Relaxed crystal structures

TaON (P21/c), relaxed in B3LYP:
{"group": "P2_1/c", "cell": {"a": 5.017, "b": 5.061, "c": 5.225, "beta": 99.62}, "sites": [["Ta", "4e", 0.2082, 0.0448, 0.2835], ["O", "4e", 0.4388, 0.1766, 0.6507], ["N", "4e", 0.0518, 0.7441, 0.5232]]}

Mg2TaN3 (C2/m), relaxed in B3LYP:
{"group": "C2/m", "cell": {"a": 5.382, "b": 9.302, "c": 5.385, "beta": 109.7}, "sites": [["Ta", "4g", 0, 0.1682, 0], ["Mg", "2b", 0, 0.5, 0], ["Mg", "2c", 0, 0, 0.5], ["Mg", "4h", 0, 0.6627, 0.5], ["N", "4i", 0.2296, 0, 0.2378], ["N", "8j", 0.2524, 0.3252, 0.2317]]}

Mg2TaN3 (Immm), relaxed in B3LYP:
{"group": "Immm", "cell": {"a": 3.109, "b": 9.406, "c": 4.287}, "sites": [["Ta", "2a", 0, 0, 0], ["Mg", "4g", 0, 0.3316, 0], ["N", "2c", 0.5, 0.5, 0], ["N", "4h", 0, 0.3472, 0.5]]}

CuTaN2 (R-3m), relaxed in B3LYP:
{"group": "R-3m", "cell": {"a": 3.174, "c": 17.552}, "sites": [["Cu", "3a", 0, 0, 0], ["Ta", "3b", 0, 0, 0.5], ["N", "6c", 0, 0, 0.1071]]}

ThTaN3 (Pnma), relaxed in B3LYP:
{"group": "Pnma", "cell": {"a": 5.791, "b": 8.097, "c": 5.703}, "sites": [["Th", "4c", 0.0425, 0.25, 0.9939], ["Ta", "4b", 0, 0, 0.5], ["N", "4c", 0.4733, 0.25, 0.0916], ["N", "8d", 0.2984, 0.0479, 0.7038]]}

HfTaN3 (Cmcm), relaxed in B3LYP:
{"group": "Cmcm", "cell": {"a": 3.051, "b": 9.902, "c": 7.471}, "sites": [["Hf", "4c", 0, 0.2579, 0.25], ["Ta", "4a", 0, 0, 0], ["N", "4c", 0, 0.9069, 0.25], ["N", "8f", 0, 0.6355, 0.4294]]}

MgTa2N4 (Fd-3m), relaxed in B3LYP:
{"group": "Fd-3m", "origin": 2, "cell": {"a": 8.843}, "sites": [["Mg", "8a", 0.125, 0.125, 0.125], ["Ta", "16d", 0.5, 0.5, 0.5], ["N", "32e", 0.2626, 0.2626, 0.2626]]}

MgTa2N4 (I-42d), relaxed in B3LYP:
{"group": "I-42d", "cell": {"a": 6.328, "c": 8.743}, "sites": [["Mg", "4a", 0, 0, 0], ["Ta", "8d", 0.4658, 0.25, 0.125], ["N", "16e", 0.0041, 0.7271, 0.8622]]}

CeTaN3 (Pnma), relaxed in B3LYP:
{"group": "Pnma", "cell": {"a": 5.732, "b": 7.995, "c": 5.608}, "sites": [["Ce", "4c", 0.0448, 0.25, 0.9937], ["Ta", "4b", 0, 0, 0.5], ["N", "4c", 0.4667, 0.25, 0.1041], ["N", "8d", 0.3044, 0.0537, 0.6967]]}

ThTaN3 (Pnma), relaxed in B3LYP:
{"group": "Pnma", "cell": {"a": 15.061, "b": 3.846, "c": 5.719}, "sites": [["Th", "4c", 0.18, 0.25, 0.0984], ["Ta", "4c", 0.4162, 0.25, 0.0472], ["N", "4c", 0.0579, 0.25, 0.4218], ["N", "4c", 0.3068, 0.25, 0.8464], ["N", "4c", 0.3605, 0.25, 0.3424]]}

Cd2TaN3 (Cmc21), relaxed in B3LYP:
{"group": "Cmc2_1", "cell": {"a": 10.633, "b": 6.215, "c": 5.771}, "sites": [["Cd", "8b", 0.1674, 0.3368, 0.01], ["Ta", "4a", 0, 0.1604, 0.502], ["N", "8b", 0.1472, 0.3147, 0.4052], ["N", "4a", 0, 0.1274, 0.8477]]}

TaNSe (Pmmn), relaxed in B3LYP:
{"group": "Pmmn", "origin": 1, "cell": {"a": 3.974, "b": 3.411, "c": 13.813}, "sites": [["Ta", "2b", 0, 0.5, 0.0701], ["N", "2a", 0, 0, 0.9747], ["Se", "2a", 0, 0, 0.2073]]}

Ta3N3SeS2 (Pmmn), relaxed in B3LYP:
{"group": "Pmmn", "origin": 1, "cell": {"a": 3.96, "b": 10.091, "c": 13.525}, "sites": [["Ta", "2b", 0, 0.5, 0.0716], ["Ta", "4e", 0, 0.1687, 0.0741], ["N", "2a", 0, 0, 0.9751], ["N", "4e", 0, 0.3328, 0.9715], ["Se", "2a", 0, 0, 0.2143], ["S", "4e", 0, 0.3361, 0.2014]]}

Ta3N3SeS2 (P-31m), relaxed in B3LYP:
{"group": "P-31m", "cell": {"a": 6.05, "c": 14.586}, "sites": [["Ta", "6k", 0.3366, 0, 0.094], ["N", "6k", 0.6679, 0, 0.0539], ["Se", "2e", 0, 0, 0.2158], ["S", "4h", "1/3", "2/3", 0.2034]]}

Ta3N3SeS2 (C2/m), relaxed in B3LYP:
{"group": "C2/m", "cell": {"a": 6.051, "b": 10.477, "c": 14.008, "beta": 101.59}, "sites": [["Ta", "4i", 0.3831, 0, 0.0999], ["Ta", "8j", 0.8782, 0.1683, 0.0999], ["N", "4i", 0.6945, 0, 0.0573], ["N", "8j", 0.6926, 0.334, 0.0573], ["Se", "4i", 0.1066, 0, 0.2294], ["S", "8j", 0.1005, 0.3333, 0.2162]]}

MgTa2N4 (Cc), relaxed in r2SCAN:
{"group": "Cc", "cell": {"a": 8.764, "b": 8.868, "c": 6.191, "beta": 134.51}, "sites": [["Mg", "4a", 0, 0.1188, 0], ["Ta", "4a", 0.0035, 0.4787, 0.7534], ["Ta", "4a", 0.2397, 0.246, 0.7186], ["N", "4a", 0.0068, 0.2612, 0.7396], ["N", "4a", 0.2247, 0.4835, 0.734], ["N", "4a", 0.2775, 0.0146, 0.7907], ["N", "4a", 0.4999, 0.2465, 0.7764]]}

MgTa2N4 (Cc), relaxed in B3LYP:
{"group": "Cc", "cell": {"a": 8.805, "b": 8.973, "c": 6.223, "beta": 134.3}, "sites": [["Mg", "4a", 0, 0.1163, 0], ["Ta", "4a", 0.0059, 0.4744, 0.7554], ["Ta", "4a", 0.2358, 0.2435, 0.7109], ["N", "4a", 0.0105, 0.2611, 0.7459], ["N", "4a", 0.2232, 0.4822, 0.7325], ["N", "4a", 0.2782, 0.0164, 0.7935], ["N", "4a", 0.4989, 0.2509, 0.7764]]}
